Relaxed structures: Pm-3m TbMg(110) on Fm-3m ZrN(100)

3 cells of TbMg(110) on 6 of ZrN(100), with [1-11] along [011]; the film is strained by +4.7% and −1.3% in the plane and −1.0% along its normal. The learned potential PET-MAD placed the film on the substrate, for up to three pairs of terminations. DFT then relaxed up to 6 Å on each side of the interface, with the rest of the substrate held and the rest of the film rigid, and the same atoms of each slab alone.

The interface (15 Mg, 36 N, 15 Tb and 36 Zr atoms), relaxed in r2SCAN+rVV10:
102
Lattice="6.4773 0 0 0 9.716 0 0 0 38.4" pbc="T T F"
N 0.004 0.001 6.907
N 3.243 0.001 6.907
N 0.004 3.24 6.907
N 3.243 3.24 6.907
N 0.004 6.478 6.907
N 3.243 6.478 6.907
Zr 1.621 1.62 7.11
Zr 4.859 1.62 7.11
Zr 1.621 4.858 7.11
Zr 4.859 4.858 7.11
Zr 1.621 8.097 7.11
Zr 4.859 8.097 7.11
N 1.621 1.619 9.262
N 4.86 1.619 9.262
Zr -0.001 3.237 9.295
Zr 3.238 3.237 9.295
N 1.621 4.857 9.262
N 4.86 4.857 9.262
Zr -0.001 6.476 9.295
Zr 3.238 6.476 9.295
N 1.621 8.096 9.262
N 4.86 8.096 9.262
Zr -0.001 9.715 9.295
Zr 3.238 9.715 9.295
N 0 0 11.571
N 3.239 0 11.571
Zr 1.619 1.619 11.571
Zr 4.858 1.619 11.571
N 0 3.239 11.571
N 3.239 3.239 11.571
Zr 1.619 4.858 11.571
Zr 4.858 4.858 11.571
N 0 6.477 11.571
N 3.239 6.477 11.571
Zr 1.619 8.097 11.571
Zr 4.858 8.097 11.571
Zr 0 0 13.861
Zr 3.239 0 13.861
N 1.619 1.619 13.861
N 4.858 1.619 13.861
Zr 0 3.239 13.861
Zr 3.239 3.239 13.861
N 1.619 4.858 13.861
N 4.858 4.858 13.861
Zr 0 6.477 13.861
Zr 3.239 6.477 13.861
N 1.619 8.097 13.861
N 4.858 8.097 13.861
N 3.239 0 16.179
Zr 1.613 1.617 16.153
Zr 4.855 1.617 16.179
N 3.244 3.237 16.174
N 6.472 3.24 16.174
Zr 1.625 4.86 16.153
Zr 4.861 4.861 16.179
N 0 6.478 16.18
N 3.243 6.48 16.178
Zr 1.619 8.097 16.18
Zr 4.858 8.097 16.153
N 6.473 9.714 16.178
N 1.601 1.648 18.395
Zr 3.24 3.238 18.419
Zr 6.475 3.24 18.419
N 1.638 4.83 18.395
Zr 0.015 6.481 18.43
Zr 3.262 6.484 18.437
N 4.859 8.097 18.378
Zr 3.225 9.713 18.43
Zr 6.455 9.711 18.437
N 4.846 1.596 18.475
N 4.87 4.882 18.475
N 1.62 8.097 18.492
Mg 1.485 1.614 20.658
Mg 1.75 4.866 20.656
Mg 4.861 8.098 20.701
Tb 4.707 1.615 20.968
Tb 5.005 4.863 20.967
Tb 1.624 8.098 20.993
Mg 2.883 0.132 23.431
Tb 1.646 3.24 23.419
Mg 0.378 6.342 23.428
Tb 3.615 6.574 23.498
Tb 6.124 9.626 23.497
Mg 4.884 3.239 23.709
Mg 0.554 1.622 26.12
Tb 3.793 1.622 26.12
Mg 2.713 4.86 26.12
Tb 5.952 4.86 26.12
Tb 1.634 8.099 26.12
Mg 4.872 8.099 26.12
Mg 4.879 3.237 28.724
Mg 0.561 6.476 28.724
Mg 2.72 9.714 28.724
Tb 1.638 3.235 28.811
Tb 3.797 6.474 28.811
Tb 5.956 9.712 28.811
Tb 3.802 1.614 31.287
Tb 5.961 4.853 31.287
Tb 1.643 8.092 31.287
Mg 0.567 1.616 31.441
Mg 2.726 4.854 31.441
Mg 4.885 8.093 31.441

The strained slab of Pm-3m TbMg(110) alone (15 Mg and 15 Tb atoms), relaxed in r2SCAN+rVV10:
30
Lattice="6.4773 0 0 0 9.716 0 0 0 24" pbc="T T F"
Mg 0.564 1.622 6.665
Mg 2.724 4.861 6.665
Mg 4.883 8.099 6.665
Tb 3.804 1.623 6.892
Tb 5.963 4.861 6.892
Tb 1.644 8.1 6.892
Tb 5.961 0.004 9.299
Tb 1.643 3.242 9.299
Tb 3.802 6.481 9.299
Mg 2.722 0.004 9.422
Mg 4.881 3.242 9.422
Mg 0.563 6.481 9.422
Mg 0.559 1.626 12.002
Tb 3.797 1.626 12.002
Mg 2.718 4.865 12.002
Tb 5.957 4.865 12.002
Tb 1.638 8.104 12.002
Mg 4.877 8.104 12.002
Mg 2.724 0.003 14.606
Mg 4.883 3.241 14.606
Mg 0.565 6.48 14.606
Tb 5.96 0.001 14.692
Tb 1.642 3.24 14.692
Tb 3.801 6.478 14.692
Tb 3.806 1.619 17.168
Tb 5.965 4.857 17.168
Tb 1.647 8.096 17.168
Mg 0.571 1.62 17.323
Mg 2.73 4.859 17.323
Mg 4.889 8.098 17.323
